Relaxed structures: I4/mcm CuAl2(101) on Fm-3m Ac(100)

4 cells of CuAl2(101) on 6 of Ac(100), with [10-1] along [011]; the film is strained by +4.3% and +0.2% in the plane and −2.4% along its normal. The learned potential PET-MAD placed the film on the substrate, for up to three pairs of terminations. DFT then relaxed up to 6 Å on each side of the interface, with the rest of the substrate held and the rest of the film rigid, and the same atoms of each slab alone.

The interface (30 Ac, 56 Al and 28 Cu atoms), relaxed in r2SCAN+rVV10:
114
Lattice="8.0005 0 0 0 12.0007 0 0 0 38.4" pbc="T T F"
Ac 3.998 0.007 7.066
Ac 7.998 0.007 7.066
Ac 3.998 4.007 7.066
Ac 7.998 4.007 7.066
Ac 3.998 8.008 7.066
Ac 7.998 8.008 7.066
Ac 2.001 2.006 9.672
Ac 6.001 2.006 9.672
Ac 2.001 6.006 9.672
Ac 6.001 6.006 9.672
Ac 2.001 10.006 9.672
Ac 6.001 10.006 9.672
Ac 0 0 12.357
Ac 4 0 12.357
Ac 0 4 12.357
Ac 4 4 12.357
Ac 0 8.001 12.357
Ac 4 8.001 12.357
Ac 2.036 1.984 14.906
Ac 6.133 1.988 15.008
Ac 1.968 9.969 15.009
Ac 1.948 6.036 15.069
Ac 5.958 5.992 15.248
Ac 6.055 9.873 15.459
Ac 3.93 0.255 17.418
Ac 0.34 3.803 17.624
Ac 3.202 8.184 18.115
Ac 4.408 3.692 18.537
Ac 0.259 11.937 18.498
Al 5.488 10.144 19.107
Ac 7.434 7.431 19.257
Al 2.282 5.487 19.897
Al 6.891 2.192 20.24
Al 3.173 10.881 20.226
Cu 5.121 0.477 20.346
Cu 4.608 6.408 20.416
Cu 0.93 3.532 20.482
Cu 1.103 9.664 20.515
Al 2.67 1.622 20.586
Al 6.455 4.669 20.911
Al 2.401 7.659 21.205
Al 6.884 10.525 21.177
Al 4.944 8.653 21.677
Al 4.91 2.588 21.974
Al 1.192 11.793 21.991
Al 0.757 5.583 22.069
Cu 2.627 3.702 22.177
Cu 6.663 0.707 22.286
Cu 6.447 6.693 22.27
Cu 2.684 9.748 22.395
Al 0.15 8.623 22.632
Al 0.175 2.736 22.707
Al 4.093 5.717 22.712
Al 4.274 11.737 22.651
Al 2.604 1.63 23.746
Al 6.538 4.66 23.812
Al 2.589 7.689 23.89
Al 6.665 10.65 23.857
Cu 0.221 0.66 24.142
Cu 4.148 3.631 24.13
Cu 4.278 9.64 24.121
Cu 0.123 6.656 24.177
Al 5.788 1.618 24.482
Al 1.774 4.618 24.465
Al 5.751 7.613 24.474
Al 1.803 10.635 24.518
Al 0.19 2.721 25.615
Al 4.19 5.721 25.615
Al 0.19 8.722 25.615
Al 4.19 11.722 25.615
Cu 1.772 0.686 25.972
Cu 5.773 3.686 25.972
Cu 1.772 6.686 25.972
Cu 5.773 9.687 25.972
Al 3.352 2.728 26.332
Al 7.352 5.728 26.332
Al 3.352 8.728 26.332
Al 7.352 11.728 26.332
Al 5.762 1.636 27.438
Al 1.762 4.637 27.438
Al 5.762 7.637 27.438
Al 1.762 10.637 27.438
Cu 3.362 0.656 27.782
Cu 7.362 3.656 27.782
Cu 3.362 6.657 27.782
Cu 7.362 9.657 27.782
Al 0.943 1.629 28.148
Al 4.944 4.629 28.148
Al 0.943 7.63 28.148
Al 4.944 10.63 28.148
Al 3.322 2.702 29.239
Al 7.322 5.702 29.239
Al 3.322 8.703 29.239
Al 7.322 11.703 29.239
Cu 4.964 0.696 29.613
Cu 0.964 3.697 29.613
Cu 4.964 6.697 29.613
Cu 0.964 9.697 29.613
Al 6.619 2.701 29.99
Al 2.619 5.701 29.99
Al 6.619 8.701 29.99
Al 2.619 11.701 29.99
Al 1.007 1.683 31.083
Al 5.008 4.683 31.083
Al 1.007 7.683 31.083
Al 5.008 10.684 31.083
Cu 6.644 0.635 31.481
Cu 2.643 3.635 31.481
Cu 6.644 6.635 31.481
Cu 2.643 9.635 31.481
Al 4.535 2.057 31.676
Al 0.534 5.057 31.676
Al 4.535 8.057 31.676
Al 0.534 11.057 31.676

The strained slab of I4/mcm CuAl2(101) alone (56 Al and 28 Cu atoms), relaxed in r2SCAN+rVV10:
84
Lattice="8.0005 0 0 0 12.0007 0 0 0 25.6" pbc="T T F"
Al 7.045 2.019 7.027
Al 3.045 5.02 7.027
Al 7.045 8.021 7.027
Al 3.046 11.02 7.027
Cu 4.95 0.618 7.288
Cu 0.95 3.618 7.288
Cu 4.95 6.618 7.289
Cu 0.95 9.618 7.288
Al 2.595 1.666 7.679
Al 6.595 4.665 7.679
Al 2.595 7.666 7.679
Al 6.595 10.667 7.679
Al 5.001 2.679 8.779
Al 1.001 5.679 8.779
Al 5.001 8.68 8.779
Al 1.001 11.68 8.779
Cu 6.625 6.675 9.15
Cu 6.625 0.674 9.15
Cu 2.625 3.674 9.15
Cu 2.625 9.675 9.15
Al 0.245 2.665 9.473
Al 4.246 5.665 9.473
Al 0.246 8.665 9.473
Al 4.246 11.665 9.473
Al 2.635 1.605 10.607
Al 6.635 4.606 10.607
Al 2.635 7.606 10.607
Al 6.635 10.606 10.607
Cu 0.234 0.617 10.982
Cu 4.235 3.618 10.982
Cu 0.234 6.618 10.982
Cu 4.235 9.618 10.982
Al 5.818 1.594 11.333
Al 1.818 4.594 11.333
Al 5.818 7.594 11.332
Al 1.818 10.594 11.332
Al 0.242 2.689 12.444
Al 4.242 5.689 12.444
Al 0.242 8.689 12.444
Al 4.242 11.689 12.444
Cu 1.824 0.653 12.801
Cu 5.825 3.654 12.801
Cu 1.824 6.654 12.801
Cu 5.825 9.654 12.801
Al 3.404 2.695 13.161
Al 7.404 5.695 13.161
Al 3.404 8.695 13.161
Al 7.404 11.695 13.161
Al 5.814 1.604 14.267
Al 1.814 4.604 14.267
Al 5.814 7.604 14.267
Al 1.814 10.604 14.267
Cu 3.414 0.624 14.611
Cu 7.414 3.624 14.611
Cu 3.414 6.624 14.611
Cu 7.414 9.624 14.611
Al 0.995 1.597 14.977
Al 4.996 4.597 14.977
Al 0.995 7.597 14.977
Al 4.996 10.597 14.977
Al 3.374 2.669 16.068
Al 7.374 5.67 16.068
Al 3.374 8.67 16.068
Al 7.374 11.67 16.068
Cu 5.016 0.664 16.442
Cu 1.016 3.664 16.442
Cu 5.016 6.664 16.442
Cu 1.016 9.664 16.442
Al 6.671 2.668 16.819
Al 2.671 5.668 16.819
Al 6.671 8.668 16.819
Al 2.671 11.669 16.819
Al 1.059 1.65 17.912
Al 5.06 4.651 17.912
Al 1.059 7.651 17.912
Al 5.06 10.651 17.912
Cu 6.696 0.602 18.31
Cu 2.695 3.602 18.31
Cu 6.696 6.602 18.31
Cu 2.695 9.602 18.31
Al 4.587 2.024 18.505
Al 0.587 5.024 18.505
Al 4.587 8.024 18.505
Al 0.587 11.025 18.505
